Relaxed structures from a DFT study of GaMe3 adsorbed on bare TiN(111), ending in Ti

They can include metastable forms and reference structures, such as a clean host or a free molecule. Learned potentials proposed many of the starting structures, and made any amorphous part.

A slab (C3GaH9N36O12Ti48, net moment 3.9 μB), relaxed in r2SCAN+rVV10 with the first 48 atoms held:
109
Lattice="10.3475 0 0 -5.1737 8.9612 0 0 0 29" pbc="T T F"
O 1.725 0 5
O 6.898 0 5
O -0.862 1.494 5
O 4.311 1.494 5
O 1.725 2.987 5
O 6.898 2.987 5
O -0.862 4.481 5
O 4.311 4.481 5
O -3.449 5.974 5
O 1.725 5.974 5
O -0.862 7.468 5
O 4.311 7.468 5
Ti 3.449 0 5.95
Ti 8.623 0 5.95
Ti 0.862 1.494 5.95
Ti 6.036 1.494 5.95
Ti -1.725 2.987 5.95
Ti 3.449 2.987 5.95
Ti 0.862 4.481 5.95
Ti 6.036 4.481 5.95
Ti -1.725 5.974 5.95
Ti 3.449 5.974 5.95
Ti -4.311 7.468 5.95
Ti 0.862 7.468 5.95
N 0 0 7.17
N 5.174 0 7.17
N 2.587 1.494 7.17
N 7.761 1.494 7.17
N 0 2.987 7.17
N 5.174 2.987 7.17
N -2.587 4.481 7.17
N 2.587 4.481 7.17
N 0 5.974 7.17
N 5.174 5.974 7.17
N -2.587 7.468 7.17
N 2.587 7.468 7.17
Ti 1.725 0 8.389
Ti 6.898 0 8.389
Ti -0.862 1.494 8.389
Ti 4.311 1.494 8.389
Ti 1.725 2.987 8.389
Ti 6.898 2.987 8.389
Ti -0.862 4.481 8.389
Ti 4.311 4.481 8.389
Ti -3.449 5.974 8.389
Ti 1.725 5.974 8.389
Ti -0.862 7.468 8.389
Ti 4.311 7.468 8.389
N 3.455 0.008 9.627
N 8.626 0.004 9.631
N 0.862 1.493 9.629
N 6.042 1.496 9.63
N -1.72 2.982 9.628
N 3.449 2.991 9.627
N 0.864 4.483 9.627
N 6.036 4.486 9.626
N -1.724 5.979 9.623
N 3.446 5.98 9.626
N -4.312 7.474 9.626
N 0.867 7.474 9.628
Ti -2.58 4.468 10.849
Ti 2.588 1.497 10.877
Ti 7.773 1.487 10.888
Ti 0.001 2.986 10.871
Ti 5.171 2.988 10.865
Ti 2.59 4.487 10.871
Ti 0.004 5.984 10.866
Ti 5.164 5.978 10.864
Ti -2.592 7.479 10.856
Ti 2.586 7.477 10.87
Ti 0.002 8.96 10.87
Ti 5.171 8.956 10.873
N -3.445 5.974 12.045
N 1.732 0.007 12.089
N 6.89 0.007 12.104
N -0.856 1.508 12.097
N 4.317 1.496 12.087
N 1.735 3.003 12.084
N 6.905 2.99 12.079
N -0.861 4.474 12.078
N 4.303 4.473 12.082
N 1.733 5.97 12.086
N -0.861 7.489 12.072
N 4.309 7.48 12.102
Ti 0.854 1.471 13.199
Ti 6.046 1.53 13.213
Ti 3.449 2.995 13.211
Ti 8.605 3.014 13.224
Ti 0.846 4.467 13.203
Ti 6.032 4.518 13.171
Ti -1.727 6.001 13.154
Ti 3.456 5.998 13.214
Ti -4.294 7.479 13.234
Ti 0.899 7.457 13.208
Ti -1.694 8.957 13.206
Ti 3.481 8.957 13.253
C 0.123 0.093 14.842
C 2.487 7.372 14.845
H 0.817 0.893 15.219
H -4.551 8.115 15.229
Ga -3.28 5.825 15.281
H 3.072 6.542 15.314
H 1.457 7.197 15.251
H 2.798 8.27 15.401
H 9.614 0.206 15.516
C -3.361 5.88 17.239
H 6.341 5.079 17.604
H -3.759 6.836 17.585
H -2.363 5.745 17.658

The free adsorbate (C3GaH9), relaxed in r2SCAN+rVV10:
13
C3GaH9
Ga 0.001 0.001 0.054
C -1.96 -0.001 0.019
H -2.38 -0.889 0.492
H -2.294 -0.003 -1.023
H -2.383 0.887 0.49
C 0.98 1.699 0.022
H 1.156 1.987 -1.019
H 1.956 1.622 0.503
H 0.417 2.509 0.488
C 0.98 -1.697 0.018
H 1.961 -1.62 0.489
H 0.421 -2.505 0.492
H 1.145 -1.988 -1.024

A slab (C3GaH9N36O12Ti48, net moment 5.5 μB), relaxed in rev-vdW-DF2 with the first 48 atoms held:
109
Lattice="10.362 0 0 -5.181 8.9737 0 0 0 29.0406" pbc="T T F"
O 1.727 0 5.007
O 6.908 0 5.007
O -0.863 1.496 5.007
O 4.317 1.496 5.007
O 1.727 2.991 5.007
O 6.908 2.991 5.007
O -0.863 4.487 5.007
O 4.317 4.487 5.007
O -3.454 5.982 5.007
O 1.727 5.982 5.007
O -0.863 7.479 5.007
O 4.317 7.479 5.007
Ti 3.454 0 5.958
Ti 8.635 0 5.958
Ti 0.863 1.496 5.958
Ti 6.045 1.496 5.958
Ti -1.727 2.991 5.958
Ti 3.454 2.991 5.958
Ti 0.863 4.487 5.958
Ti 6.045 4.487 5.958
Ti -1.727 5.982 5.958
Ti 3.454 5.982 5.958
Ti -4.317 7.479 5.958
Ti 0.863 7.479 5.958
N 0 0 7.18
N 5.181 0 7.18
N 2.591 1.496 7.18
N 7.772 1.496 7.18
N 0 2.991 7.18
N 5.181 2.991 7.18
N -2.591 4.487 7.18
N 2.591 4.487 7.18
N 0 5.982 7.18
N 5.181 5.982 7.18
N -2.591 7.479 7.18
N 2.591 7.479 7.18
Ti 1.727 0 8.401
Ti 6.908 0 8.401
Ti -0.863 1.496 8.401
Ti 4.317 1.496 8.401
Ti 1.727 2.991 8.401
Ti 6.908 2.991 8.401
Ti -0.863 4.487 8.401
Ti 4.317 4.487 8.401
Ti -3.454 5.982 8.401
Ti 1.727 5.982 8.401
Ti -0.863 7.479 8.401
Ti 4.317 7.479 8.401
N 3.451 0.003 9.641
N 8.641 0.002 9.643
N 0.863 1.494 9.643
N 6.049 1.498 9.636
N -1.723 2.99 9.64
N 3.453 2.991 9.637
N 0.864 4.486 9.637
N 6.044 4.493 9.636
N -1.727 5.988 9.636
N 3.458 5.989 9.641
N -4.318 7.484 9.643
N 0.869 7.481 9.636
Ti 0.001 0.001 10.908
Ti 5.181 0.001 10.869
Ti 2.582 1.502 10.886
Ti 7.773 1.486 10.886
Ti 0.009 2.987 10.886
Ti 5.182 2.993 10.869
Ti -2.59 4.487 10.869
Ti 2.591 4.488 10.87
Ti 0.001 5.984 10.869
Ti 5.19 5.99 10.886
Ti -2.599 7.475 10.886
Ti 2.593 7.49 10.886
N 1.726 0.003 12.128
N 6.899 0.004 12.114
N -0.86 1.497 12.128
N 4.318 1.498 12.094
N 1.733 3.002 12.114
N 6.912 2.995 12.094
N -0.861 4.489 12.094
N 4.319 4.492 12.094
N -3.446 5.977 12.114
N 1.73 5.987 12.094
N -0.862 7.483 12.094
N 4.321 7.485 12.13
Ti 3.479 0.007 13.201
Ti 6.037 1.513 13.201
Ti -1.734 3.016 13.201
Ti 3.471 3.005 13.203
Ti 0.867 4.508 13.203
Ti 6.048 4.48 13.202
Ti -1.708 5.985 13.201
Ti 3.448 5.972 13.203
Ti 0.856 7.478 13.202
Ti 8.636 0.007 13.277
Ti 0.867 1.502 13.274
Ti -4.311 7.482 13.276
H 7.56 0.008 15.115
H 1.406 2.439 15.112
H -3.771 6.552 15.114
Ga 0.005 0.008 15.331
C 8.405 0.011 15.873
C 0.988 1.708 15.873
C -4.196 7.282 15.873
H 8.215 0.915 16.47
H 1.865 1.423 16.47
H 0.304 2.322 16.475
H 5.48 6.665 16.47
H -3.322 7.568 16.475
H 3.035 8.086 16.477

A slab (C3GaH9N36O12Ti48, net moment 5.7 μB), relaxed in vdW-DF2 with the first 48 atoms held:
109
Lattice="10.6041 0 0 -5.3021 9.1834 0 0 0 29.7192" pbc="T T F"
O 1.768 0 5.124
O 7.069 0 5.124
O -0.883 1.531 5.124
O 4.418 1.531 5.124
O 1.768 3.061 5.124
O 7.069 3.061 5.124
O -0.883 4.592 5.124
O 4.418 4.592 5.124
O -3.535 6.122 5.124
O 1.768 6.122 5.124
O -0.883 7.653 5.124
O 4.418 7.653 5.124
Ti 3.534 0 6.098
Ti 8.837 0 6.098
Ti 0.883 1.531 6.098
Ti 6.186 1.531 6.098
Ti -1.768 3.061 6.098
Ti 3.534 3.061 6.098
Ti 0.883 4.592 6.098
Ti 6.186 4.592 6.098
Ti -1.768 6.122 6.098
Ti 3.534 6.122 6.098
Ti -4.418 7.653 6.098
Ti 0.883 7.653 6.098
N 0 0 7.348
N 5.302 0 7.348
N 2.651 1.531 7.348
N 7.953 1.531 7.348
N 0 3.061 7.348
N 5.302 3.061 7.348
N -2.651 4.592 7.348
N 2.651 4.592 7.348
N 0 6.122 7.348
N 5.302 6.122 7.348
N -2.651 7.653 7.348
N 2.651 7.653 7.348
Ti 1.768 0 8.597
Ti 7.069 0 8.597
Ti -0.883 1.531 8.597
Ti 4.418 1.531 8.597
Ti 1.768 3.061 8.597
Ti 7.069 3.061 8.597
Ti -0.883 4.592 8.597
Ti 4.418 4.592 8.597
Ti -3.535 6.122 8.597
Ti 1.768 6.122 8.597
Ti -0.883 7.653 8.597
Ti 4.418 7.653 8.597
N 3.531 0.002 9.862
N 8.843 0.002 9.868
N 0.882 1.527 9.868
N 6.191 1.532 9.857
N -1.764 3.059 9.862
N 3.532 3.06 9.858
N 0.884 4.59 9.858
N 6.185 4.598 9.858
N -1.769 6.128 9.857
N 3.538 6.129 9.862
N -4.42 7.66 9.868
N 0.889 7.656 9.858
Ti 5.301 0 11.117
Ti 2.639 1.537 11.138
Ti 7.954 1.518 11.138
Ti 0.011 3.055 11.138
Ti 5.303 3.062 11.117
Ti -2.651 4.591 11.117
Ti 2.651 4.592 11.119
Ti 0 6.124 11.117
Ti 5.313 6.131 11.138
Ti -2.663 7.647 11.138
Ti 2.652 7.667 11.138
Ti 0 0.001 11.174
N 1.764 0.003 12.414
N 7.061 0.003 12.398
N -0.88 1.529 12.414
N 4.417 1.533 12.373
N 1.773 3.071 12.399
N 7.072 3.063 12.373
N -0.881 4.592 12.373
N 4.42 4.596 12.372
N -3.528 6.117 12.398
N 1.77 6.126 12.372
N -0.884 7.656 12.373
N 4.422 7.66 12.417
Ti 3.56 0.006 13.506
Ti 6.175 1.548 13.506
Ti -1.775 3.087 13.505
Ti 3.553 3.076 13.508
Ti 0.887 4.615 13.508
Ti 6.189 4.582 13.507
Ti -1.747 6.122 13.506
Ti 3.527 6.109 13.506
Ti 0.873 7.651 13.507
Ti 8.835 0.007 13.603
Ti 0.888 1.538 13.6
Ti -4.412 7.655 13.603
H 7.79 0.007 15.614
H 1.412 2.443 15.614
H -3.889 6.751 15.614
Ga 0.003 0.006 15.733
C 8.62 0.003 16.353
C 0.995 1.727 16.355
C -4.309 7.467 16.353
H 8.464 0.897 16.96
H 1.847 1.415 16.961
H 0.296 2.311 16.956
H 5.594 6.882 16.952
H -3.459 7.779 16.962
H 3.162 8.289 16.954

A slab (C3GaH9N36O12Ti48, net moment 0.1 μB), relaxed in rev-vdW-DF2 with the first 48 atoms held:
109
Lattice="10.362 0 0 -5.181 8.9737 0 0 0 29.0406" pbc="T T F"
O 1.727 0 5.007
O 6.908 0 5.007
O -0.863 1.496 5.007
O 4.317 1.496 5.007
O 1.727 2.991 5.007
O 6.908 2.991 5.007
O -0.863 4.487 5.007
O 4.317 4.487 5.007
O -3.454 5.982 5.007
O 1.727 5.982 5.007
O -0.863 7.479 5.007
O 4.317 7.479 5.007
Ti 3.454 0 5.958
Ti 8.635 0 5.958
Ti 0.863 1.496 5.958
Ti 6.045 1.496 5.958
Ti -1.727 2.991 5.958
Ti 3.454 2.991 5.958
Ti 0.863 4.487 5.958
Ti 6.045 4.487 5.958
Ti -1.727 5.982 5.958
Ti 3.454 5.982 5.958
Ti -4.317 7.479 5.958
Ti 0.863 7.479 5.958
N 0 0 7.18
N 5.181 0 7.18
N 2.591 1.496 7.18
N 7.772 1.496 7.18
N 0 2.991 7.18
N 5.181 2.991 7.18
N -2.591 4.487 7.18
N 2.591 4.487 7.18
N 0 5.982 7.18
N 5.181 5.982 7.18
N -2.591 7.479 7.18
N 2.591 7.479 7.18
Ti 1.727 0 8.401
Ti 6.908 0 8.401
Ti -0.863 1.496 8.401
Ti 4.317 1.496 8.401
Ti 1.727 2.991 8.401
Ti 6.908 2.991 8.401
Ti -0.863 4.487 8.401
Ti 4.317 4.487 8.401
Ti -3.454 5.982 8.401
Ti 1.727 5.982 8.401
Ti -0.863 7.479 8.401
Ti 4.317 7.479 8.401
N 3.455 0.001 9.64
N 8.636 0.004 9.638
N 0.864 1.501 9.637
N 6.041 1.5 9.638
N -1.725 2.995 9.638
N 3.456 2.996 9.639
N 0.865 4.494 9.637
N 6.045 4.489 9.638
N -1.724 5.984 9.64
N 3.458 5.986 9.638
N -4.311 7.473 9.637
N 0.863 7.48 9.64
Ti 5.181 0.004 10.876
Ti 2.596 1.5 10.882
Ti 7.764 1.501 10.879
Ti 0.002 3.007 10.881
Ti 5.177 2.995 10.89
Ti 2.585 4.491 10.869
Ti 7.771 4.477 10.869
Ti 0 5.984 10.894
Ti 5.183 5.983 10.891
Ti -2.586 7.476 10.889
Ti 2.594 7.48 10.883
Ti -5.17 8.96 10.856
N 6.895 0.004 12.113
N -0.86 1.494 12.067
N 4.325 1.488 12.119
N 1.738 3.006 12.105
N 6.904 2.992 12.113
N -0.865 4.498 12.112
N 4.311 4.493 12.11
N -3.454 5.991 12.108
N 1.726 5.989 12.111
N -0.857 7.494 12.118
N 4.331 7.482 12.105
N -3.446 8.966 12.109
Ti 3.452 0.012 13.219
Ti 8.642 0.022 13.188
Ti 0.84 1.499 13.176
Ti 6.044 1.495 13.217
Ti -1.72 3.017 13.245
Ti 3.454 3.029 13.224
Ti 0.916 4.481 13.233
Ti 6.104 4.497 13.22
Ti -1.738 5.954 13.219
Ti 3.447 5.965 13.217
Ti 0.852 7.494 13.213
Ti 6.022 7.507 13.224
C -2.619 4.542 14.834
C 2.605 4.511 14.842
Ga -0.761 1.394 15.306
H -2.094 3.625 15.258
H 3.117 3.636 15.331
H 1.59 4.518 15.33
H 6.739 4.51 15.341
H -2.089 5.392 15.344
H 3.12 5.401 15.306
C -0.805 1.453 17.286
H -1.269 2.387 17.634
H 8.976 0.602 17.668
H 0.218 1.393 17.683

A slab (C3GaH9N36O12Ti48), relaxed in vdW-DF2 with the first 48 atoms held:
109
Lattice="10.6041 0 0 -5.3021 9.1834 0 0 0 29.7192" pbc="T T F"
O 1.768 0 5.124
O 7.069 0 5.124
O -0.883 1.531 5.124
O 4.418 1.531 5.124
O 1.768 3.061 5.124
O 7.069 3.061 5.124
O -0.883 4.592 5.124
O 4.418 4.592 5.124
O -3.535 6.122 5.124
O 1.768 6.122 5.124
O -0.883 7.653 5.124
O 4.418 7.653 5.124
Ti 3.534 0 6.098
Ti 8.837 0 6.098
Ti 0.883 1.531 6.098
Ti 6.186 1.531 6.098
Ti -1.768 3.061 6.098
Ti 3.534 3.061 6.098
Ti 0.883 4.592 6.098
Ti 6.186 4.592 6.098
Ti -1.768 6.122 6.098
Ti 3.534 6.122 6.098
Ti -4.418 7.653 6.098
Ti 0.883 7.653 6.098
N 0 0 7.348
N 5.302 0 7.348
N 2.651 1.531 7.348
N 7.953 1.531 7.348
N 0 3.061 7.348
N 5.302 3.061 7.348
N -2.651 4.592 7.348
N 2.651 4.592 7.348
N 0 6.122 7.348
N 5.302 6.122 7.348
N -2.651 7.653 7.348
N 2.651 7.653 7.348
Ti 1.768 0 8.597
Ti 7.069 0 8.597
Ti -0.883 1.531 8.597
Ti 4.418 1.531 8.597
Ti 1.768 3.061 8.597
Ti 7.069 3.061 8.597
Ti -0.883 4.592 8.597
Ti 4.418 4.592 8.597
Ti -3.535 6.122 8.597
Ti 1.768 6.122 8.597
Ti -0.883 7.653 8.597
Ti 4.418 7.653 8.597
N 3.534 0.001 9.861
N 8.836 0.003 9.859
N 0.884 1.536 9.858
N 6.183 1.536 9.86
N -1.766 3.066 9.862
N 3.537 3.066 9.861
N 0.887 4.597 9.861
N 6.188 4.593 9.862
N -1.765 6.122 9.862
N 3.538 6.124 9.86
N -4.414 7.648 9.859
N 0.882 7.653 9.861
Ti 5.301 0.003 11.122
Ti 2.654 1.536 11.132
Ti 7.946 1.538 11.131
Ti 0.001 3.077 11.134
Ti 5.299 3.067 11.142
Ti 2.647 4.594 11.123
Ti 7.955 4.581 11.126
Ti 0 6.12 11.145
Ti 5.305 6.12 11.143
Ti -2.648 7.649 11.139
Ti 2.654 7.652 11.132
Ti -5.295 9.171 11.105
N -0.881 1.526 12.348
N 7.055 0.003 12.39
N 4.424 1.521 12.393
N 1.779 3.075 12.395
N 7.066 3.062 12.402
N -0.887 4.602 12.4
N 4.41 4.597 12.397
N -3.533 6.129 12.396
N 1.767 6.127 12.398
N -0.878 7.668 12.394
N 4.431 7.657 12.383
N -3.528 9.175 12.389
Ti 3.531 0.011 13.523
Ti 8.836 0.017 13.496
Ti 0.86 1.531 13.483
Ti 6.174 1.526 13.518
Ti 3.544 3.087 13.534
Ti 0.932 4.59 13.54
Ti 6.241 4.602 13.531
Ti -1.77 6.104 13.53
Ti 3.536 6.115 13.527
Ti 0.866 7.672 13.515
Ti 6.161 7.681 13.524
Ti -1.752 3.074 13.56
C 2.665 4.613 15.206
C -2.686 4.658 15.208
Ga -0.761 1.374 15.656
H 3.172 3.745 15.68
H -2.177 3.771 15.653
H 1.662 4.624 15.685
H 6.915 4.645 15.689
H -2.172 5.519 15.687
H 3.179 5.493 15.656
C -0.815 1.417 17.681
H 9.268 0.53 18.045
H 9.264 2.308 18.027
H 0.202 1.422 18.076
